Relaxed point defects in Sr8CuCoFe6O24 (Pm-3m)

Each is one defect in a periodic cell, named by the atoms that it adds and removes. Nearby atoms may have rearranged, and its site needn't be the most stable one. Unless it was free, the lattice is the bulk crystal's, which may come from another functional.

One O vacancy (Co2Cu2Fe12O47Sr16, net moment 49.3 μB), relaxed in r2SCAN:
79
Lattice="7.6413 7.6413 0 7.6413 0 7.6413 -15.2826 -15.2826 -15.2826" pbc="T T T"
O -7.578 -7.641 -13.376
O -9.596 -11.462 -11.462
Fe -7.676 -11.462 -11.462
O -7.671 -9.57 -11.47
O -5.753 -7.641 -11.461
O -3.839 -5.777 -11.468
Fe -3.853 -7.641 -11.446
O -7.671 -11.47 -9.57
O -3.864 -7.641 -9.561
Sr -5.761 -9.538 -9.538
Sr -1.929 -5.749 -9.534
O -7.578 -13.376 -7.641
O -5.753 -11.461 -7.641
Fe -3.853 -11.446 -7.641
O -3.864 -9.561 -7.641
O -5.694 -7.641 -7.641
Fe -3.871 -7.641 -7.641
O -2.099 -7.641 -7.641
Cu -0.032 -7.641 -7.641
O -3.864 -5.722 -7.641
O -1.938 -3.824 -7.641
Fe -0.012 -3.825 -7.641
O -0.023 -2.011 -7.641
O -3.839 -11.468 -5.777
Sr -1.929 -9.534 -5.749
O -3.864 -7.641 -5.722
Sr -1.929 -5.749 -5.749
Sr 1.889 -5.676 -5.676
O -0.029 -3.829 -5.712
Sr 1.88 -1.897 -5.745
O -1.938 -7.641 -3.824
Fe -0.012 -7.641 -3.825
O -0.029 -5.712 -3.829
O -1.954 -3.821 -3.821
Fe -0.034 -3.821 -3.821
O 1.909 -3.821 -3.821
Co 3.806 -3.821 -3.821
O -0.029 -1.929 -3.812
O 3.803 -1.864 -3.815
O 1.888 0 -3.822
Fe 3.788 0 -3.837
O 3.803 1.864 -3.815
O -0.023 -7.641 -2.011
Sr 1.889 -1.965 -1.965
Sr 1.88 -5.745 -1.897
O -0.029 -3.812 -1.929
O 3.803 -3.815 -1.864
Sr 5.717 -1.917 -1.917
O 0.063 0 -1.907
Sr 5.717 1.917 -1.917
O 3.686 0 -1.838
O 1.888 -3.822 0
Fe 3.788 -3.837 0
O 0.063 -1.907 0
O 3.686 -1.838 0
Fe 3.933 0 0
O 5.738 0 0
Cu 7.639 0 0
O 3.686 1.838 0
O 7.618 2.011 0
O 5.703 3.824 0
Fe 7.629 3.825 0
O 3.686 0 1.838
O 3.803 -3.815 1.864
Sr 5.717 -1.917 1.917
Sr 5.717 1.917 1.917
Sr 9.522 1.897 1.897
O 7.612 3.829 1.929
O 7.618 0 2.011
Sr 9.531 5.676 1.965
O 5.703 0 3.824
Fe 7.629 0 3.825
O 7.612 1.929 3.829
O 9.551 3.821 3.821
Co 11.447 3.821 3.821
O 11.444 5.777 3.815
Sr 9.531 1.965 5.676
Sr 13.353 5.749 5.749
O 11.444 3.815 5.777
